Relaxed structures: La3CuO6

Films of La3CuO6 with (110) faces were cut to different thicknesses. Each has the bulk's composition, and bare surfaces. Indices refer to the conventional cell of the ordered crystal (P2/m). The in-plane lattice was held at the bulk's, and all atoms relaxed.

La3CuO6 (P2/m), relaxed in r2SCAN+D3(BJ)-ATM:
{"group": "P2/m", "cell": {"a": 3.974, "b": 5.594, "c": 6.829, "beta": 103.74}, "sites": [["Cu", "1c", 0, 0, 0.5], ["La", "1a", 0, 0, 0], ["La", "2n", 0.3855, 0.5, 0.7187], ["O", "2j", 0.5, 0.2544, 0], ["O", "4o", 0.1308, 0.237, 0.3442]]}

The (110) surface of La3CuO6 (P2/m), 6.3 Å film, relaxed in HSE06:
20
Lattice="6.8489 0.0139 0 -0.9315 6.7951 0 0 0 18.4954" pbc="T T F"
O 2.102 3.78 6.811
O 0.531 0.049 6.962
La 2.238 1.55 7.42
O 4.605 3.118 7.37
La -0.021 4.593 7.628
Cu 3.484 4.565 7.699
O 2.465 6.13 7.956
La 5.557 0.924 8.075
O 0.446 2.271 8.627
O 4.758 5.37 8.795
O 3.051 1.665 9.701
O 0.514 4.75 9.869
La 2.252 6.111 10.42
O 5.344 0.905 10.539
Cu 4.325 2.47 10.796
La 0.981 2.428 10.867
O 3.204 3.917 11.125
La 5.57 5.485 11.076
O 1.36 0.177 11.534
O 5.706 3.255 11.684

The (110) surface of La3CuO6 (P2/m), 6.3 Å film, relaxed in PBEsol:
20
Lattice="6.7844 0 0 -0.9365 6.7582 0 0 0 18.4954" pbc="T T F"
O 2.063 3.747 6.78
O 0.508 0.051 6.975
La 2.218 1.531 7.415
O 4.568 3.09 7.387
La -0.03 4.573 7.64
Cu 3.428 4.532 7.706
O 2.379 6.079 7.953
La 5.481 0.926 8.083
O 0.442 2.272 8.618
O 4.676 5.347 8.827
O 3.045 1.632 9.668
O 0.494 4.707 9.877
La 2.24 6.053 10.413
O 5.342 0.9 10.542
Cu 4.293 2.447 10.789
La 0.966 2.406 10.855
O 3.153 3.889 11.109
La 5.503 5.448 11.081
O 1.365 0.17 11.52
O 5.658 3.232 11.716

The (110) surface of La3CuO6 (P2/m), 6.3 Å film, relaxed in r2SCAN:
20
Lattice="6.8494 0.0031 0 -0.9424 6.8115 0 0 0 18.4954" pbc="T T F"
O 2.092 3.786 6.786
O 0.518 0.051 6.954
La 2.239 1.551 7.4
O 4.601 3.124 7.375
La -0.03 4.61 7.624
Cu 3.466 4.572 7.699
O 2.426 6.13 7.946
La 5.541 0.929 8.074
O 0.446 2.281 8.619
O 4.727 5.383 8.813
O 3.071 1.655 9.682
O 0.502 4.754 9.877
La 2.257 6.109 10.422
O 5.372 0.908 10.55
Cu 4.332 2.466 10.796
La 0.979 2.425 10.871
O 3.197 3.914 11.121
La 5.559 5.487 11.095
O 1.373 0.172 11.541
O 5.706 3.252 11.71

The (110) surface of La3CuO6 (P2/m), 6.3 Å film, relaxed in r2SCAN+D3(BJ)-ATM:
20
Lattice="6.8295 -0.0005 0 -0.9431 6.7968 0 0 0 18.4954" pbc="T T F"
O 2.082 3.776 6.776
O 0.509 0.051 6.949
La 2.23 1.544 7.395
O 4.587 3.117 7.374
La -0.035 4.599 7.625
Cu 3.45 4.56 7.699
O 2.406 6.111 7.944
La 5.52 0.925 8.075
O 0.445 2.276 8.618
O 4.704 5.369 8.82
O 3.068 1.649 9.675
O 0.497 4.742 9.878
La 2.252 6.093 10.42
O 5.366 0.907 10.551
Cu 4.322 2.458 10.796
La 0.977 2.419 10.87
O 3.185 3.902 11.121
La 5.542 5.474 11.101
O 1.377 0.171 11.546
O 5.69 3.242 11.719

The (110) surface of La3CuO6 (P2/m), 9.5 Å film, relaxed in HSE06:
30
Lattice="6.8489 0.0139 0 -0.9315 6.7951 0 0 0 21.6542" pbc="T T F"
O 2.122 3.787 6.785
O 0.562 0.022 6.947
La 2.269 1.55 7.372
O 4.602 3.106 7.39
La 0.014 4.589 7.683
Cu 3.49 4.568 7.696
O 2.469 6.127 7.941
La 5.585 0.91 8.013
O 0.477 2.291 8.502
O 4.733 5.363 8.835
O 3.099 1.624 9.748
O 0.521 4.722 9.97
O 5.52 1.022 10.444
La 2.304 6.102 10.463
La 0.95 2.416 10.827
Cu 4.375 2.423 10.827
O 3.23 3.824 11.211
La 5.514 5.538 11.191
O 1.38 0.109 11.685
O 5.651 3.221 11.907
O 3.085 6.277 12.819
O 1.423 2.54 13.152
La 3.164 3.935 13.642
O 5.349 5.514 13.713
La 1.887 0.242 13.972
Cu 5.259 0.277 13.958
O 4.148 1.739 14.264
La -0.368 3.281 14.282
O 1.339 4.81 14.708
O 6.627 1.058 14.869

The (110) surface of La3CuO6 (P2/m), 9.5 Å film, relaxed in PBEsol:
30
Lattice="6.7844 0 0 -0.9365 6.7582 0 0 0 21.6542" pbc="T T F"
O 2.069 3.756 6.764
O 0.523 0.028 6.973
La 2.234 1.536 7.382
O 4.554 3.087 7.413
Cu 3.422 4.54 7.709
La -0.014 4.572 7.702
O 2.374 6.083 7.941
La 5.494 0.915 8.031
O 0.455 2.294 8.514
O 4.636 5.341 8.876
O 3.075 1.6 9.711
O 0.487 4.686 9.979
O 5.487 1 10.456
La 2.283 6.046 10.455
La 0.937 2.4 10.827
Cu 4.329 2.4 10.827
O 3.17 3.8 11.198
La 5.438 5.512 11.2
O 1.386 0.114 11.675
O 5.583 3.2 11.943
O 3.085 6.217 12.778
O 1.418 2.506 13.14
La 3.164 3.885 13.624
O 5.347 5.475 13.714
Cu 5.236 0.26 13.945
La 1.887 0.228 13.953
O 4.103 1.712 14.241
La -0.36 3.264 14.272
O 1.35 4.771 14.681
O 6.588 1.044 14.89

The (110) surface of La3CuO6 (P2/m), 9.5 Å film, relaxed in r2SCAN:
30
Lattice="6.8494 0.0031 0 -0.9424 6.8115 0 0 0 21.6542" pbc="T T F"
O 2.102 3.796 6.755
O 0.536 0.028 6.937
La 2.257 1.556 7.351
O 4.591 3.122 7.388
La -0.01 4.609 7.672
Cu 3.462 4.581 7.689
O 2.422 6.133 7.921
La 5.557 0.919 8.009
O 0.465 2.304 8.494
O 4.69 5.38 8.849
O 3.108 1.622 9.718
O 0.5 4.729 9.968
O 5.528 1.017 10.452
La 2.303 6.103 10.451
La 0.947 2.419 10.827
Cu 4.371 2.421 10.827
O 3.215 3.824 11.202
La 5.498 5.55 11.203
O 1.393 0.11 11.686
O 5.635 3.22 11.936
O 3.111 6.273 12.805
O 1.428 2.535 13.16
La 3.185 3.923 13.646
O 5.379 5.52 13.733
La 1.903 0.23 13.982
Cu 5.28 0.261 13.965
O 4.151 1.72 14.266
La -0.364 3.283 14.304
O 1.358 4.811 14.717
O 6.64 1.046 14.899

The (110) surface of La3CuO6 (P2/m), 9.5 Å film, relaxed in r2SCAN+D3(BJ)-ATM:
30
Lattice="6.8295 -0.0005 0 -0.9431 6.7968 0 0 0 21.6542" pbc="T T F"
O 2.089 3.785 6.749
O 0.523 0.027 6.935
La 2.245 1.548 7.348
O 4.574 3.114 7.391
La -0.017 4.598 7.675
Cu 3.443 4.567 7.693
O 2.399 6.115 7.923
La 5.531 0.915 8.015
O 0.46 2.298 8.497
O 4.664 5.365 8.857
O 3.101 1.616 9.712
O 0.493 4.716 9.97
O 5.514 1.012 10.456
La 2.294 6.087 10.451
La 0.943 2.414 10.827
Cu 4.357 2.413 10.827
O 3.2 3.814 11.198
La 5.477 5.537 11.203
O 1.392 0.111 11.685
O 5.614 3.21 11.942
O 3.108 6.259 12.797
O 1.425 2.529 13.157
La 3.183 3.912 13.64
O 5.373 5.509 13.731
La 1.902 0.229 13.979
Cu 5.272 0.26 13.961
O 4.141 1.713 14.263
La -0.36 3.279 14.306
O 1.363 4.8 14.719
O 6.625 1.041 14.905

The (110) surface of La3CuO6 (P2/m), 12.6 Å film, relaxed in HSE06:
40
Lattice="6.8489 0.0139 0 -0.9315 6.7951 0 0 0 24.8131" pbc="T T F"
O 2.114 3.785 6.77
O 0.552 0.028 6.944
La 2.26 1.551 7.372
O 4.608 3.121 7.367
La 0.006 4.591 7.669
Cu 3.483 4.568 7.678
O 2.452 6.118 7.931
La 5.581 0.928 8.013
O 0.472 2.294 8.513
O 4.717 5.369 8.821
O 3.113 1.622 9.706
O 0.52 4.711 9.955
La 2.322 6.087 10.417
O 5.517 1.027 10.451
La 0.951 2.416 10.849
Cu 4.358 2.428 10.811
O 3.189 3.806 11.181
La 5.539 5.557 11.159
O 1.423 0.134 11.583
O 5.585 3.228 11.939
O 3.174 6.223 12.874
O 1.419 2.508 13.23
O 5.57 5.645 13.632
La 3.22 3.894 13.655
La 1.89 0.225 13.964
Cu 5.333 0.227 14.002
O 4.174 1.628 14.362
La -0.411 3.35 14.396
O 1.39 4.726 14.858
O 6.578 1.034 15.107
O 4.042 4.081 15.992
O 2.369 0.348 16.3
La 4.11 1.728 16.8
O 6.307 3.333 16.882
La 1.904 4.846 17.145
Cu 5.276 4.882 17.135
La 0.582 1.09 17.441
O 4.151 6.329 17.446
O 2.29 2.613 17.869
O -0.204 5.652 18.043

The (110) surface of La3CuO6 (P2/m), 12.6 Å film, relaxed in PBEsol:
40
Lattice="6.7844 0 0 -0.9365 6.7582 0 0 0 24.8131" pbc="T T F"
O 2.06 3.755 6.758
O 0.512 0.035 6.973
La 2.22 1.537 7.387
O 4.555 3.098 7.396
Cu 3.414 4.539 7.699
La -0.021 4.573 7.695
O 2.356 6.075 7.941
La 5.488 0.931 8.033
O 0.448 2.296 8.535
O 4.626 5.349 8.861
O 3.074 1.605 9.684
O 0.483 4.677 9.974
La 2.289 6.042 10.427
O 5.468 1.004 10.47
Cu 4.305 2.408 10.816
La 0.927 2.402 10.861
O 3.136 3.796 11.173
La 5.451 5.523 11.169
O 1.406 0.135 11.589
O 5.516 3.2 11.978
O 3.142 6.179 12.836
O 1.404 2.486 13.224
La 3.207 3.856 13.644
O 5.522 5.583 13.64
La 1.883 0.219 13.952
Cu 5.289 0.213 13.997
O 4.126 1.617 14.343
La -0.416 3.337 14.386
O 1.39 4.702 14.839
O 6.52 1.016 15.129
O 4.032 4.03 15.952
O 2.362 0.324 16.278
La 4.106 1.69 16.78
O 6.301 3.304 16.872
La 1.894 4.806 17.119
Cu 5.244 4.84 17.115
La 0.59 1.084 17.426
O 4.102 6.281 17.417
O 2.297 2.586 17.84
O -0.187 5.624 18.055

The (110) surface of La3CuO6 (P2/m), 12.6 Å film, relaxed in r2SCAN:
40
Lattice="6.8494 0.0031 0 -0.9424 6.8115 0 0 0 24.8131" pbc="T T F"
O 2.096 3.794 6.738
O 0.527 0.035 6.929
La 2.247 1.558 7.348
O 4.597 3.133 7.363
La -0.014 4.61 7.655
Cu 3.458 4.581 7.668
O 2.407 6.125 7.911
La 5.554 0.935 8.001
O 0.457 2.306 8.501
O 4.682 5.386 8.826
O 3.113 1.626 9.679
O 0.498 4.718 9.952
La 2.312 6.097 10.411
O 5.516 1.025 10.454
La 0.94 2.423 10.846
Cu 4.351 2.43 10.806
O 3.179 3.818 11.166
La 5.514 5.566 11.161
O 1.42 0.136 11.583
O 5.568 3.224 11.961
O 3.177 6.233 12.852
O 1.418 2.507 13.23
O 5.566 5.639 13.648
La 3.231 3.892 13.652
La 1.897 0.22 13.967
Cu 5.336 0.216 14.007
O 4.171 1.621 14.359
La -0.417 3.357 14.402
O 1.398 4.736 14.861
O 6.574 1.02 15.134
O 4.063 4.071 15.987
O 2.381 0.337 16.312
La 4.133 1.711 16.812
O 6.338 3.332 16.902
Cu 5.287 4.876 17.145
La 1.909 4.844 17.159
La 0.591 1.084 17.465
O 4.148 6.324 17.45
O 2.31 2.607 17.885
O -0.201 5.66 18.076

The (110) surface of La3CuO6 (P2/m), 12.6 Å film, relaxed in r2SCAN+D3(BJ)-ATM:
40
Lattice="6.8295 -0.0005 0 -0.9431 6.7968 0 0 0 24.8131" pbc="T T F"
O 2.092 3.781 6.735
O 0.525 0.031 6.928
La 2.245 1.549 7.349
O 4.588 3.122 7.367
La -0.013 4.595 7.659
Cu 3.447 4.565 7.674
O 2.393 6.104 7.917
La 5.537 0.927 8.005
O 0.459 2.298 8.504
O 4.667 5.369 8.833
O 3.106 1.619 9.679
O 0.495 4.702 9.957
La 2.304 6.082 10.416
O 5.503 1.017 10.458
La 0.938 2.415 10.848
Cu 4.339 2.421 10.809
O 3.168 3.81 11.165
La 5.495 5.547 11.162
O 1.417 0.134 11.584
O 5.552 3.212 11.968
O 3.162 6.22 12.845
O 1.411 2.501 13.229
O 5.546 5.622 13.648
La 3.22 3.885 13.651
La 1.891 0.22 13.965
Cu 5.319 0.214 14.004
O 4.154 1.618 14.355
La -0.419 3.351 14.397
O 1.39 4.73 14.856
O 6.551 1.016 15.134
O 4.047 4.063 15.981
O 2.369 0.338 16.309
La 4.121 1.708 16.808
O 6.321 3.328 16.896
Cu 5.268 4.867 17.139
La 1.898 4.837 17.154
O 4.126 6.31 17.446
La 0.583 1.087 17.464
O 2.303 2.605 17.885
O -0.207 5.651 18.078
